Relaxed structures from a DFT study of the gas-phase insertion TaI5 + SiH2 → Ta(SiH2I)I4

They can include metastable forms and fragments. Learned potentials proposed many of the starting structures.

A free molecule (2 H, 5 I, 1 Si and 1 Ta atoms, singlet), relaxed in ωB97X-D3(BJ):
9
pbc="F F F"
Ta 0.095 -0.55 -0.876
I -1.452 1.431 -1.708
I 1.948 -0.026 -2.612
I 1.752 -1.87 0.713
I -1.367 -2.573 -1.701
Si 0.14 0.995 1.171
H -0.436 2.359 1.209
H 1.052 0.829 2.326
I -1.732 -0.593 1.479

The reactants' complex (2 H, 5 I, 1 Si and 1 Ta atoms, singlet), relaxed in ωB97X-D3(BJ):
9
pbc="F F F"
Ta 0.057 -0.375 -0.814
I -0.818 0.039 -3.225
I -1.671 1.577 0.235
I 1.908 1.501 -0.749
I 1.841 -2.265 -0.922
I -1.819 -2.09 -0.054
Si -0.463 0.473 2.254
H 0.617 1.54 2.175
H 0.349 -0.399 1.101
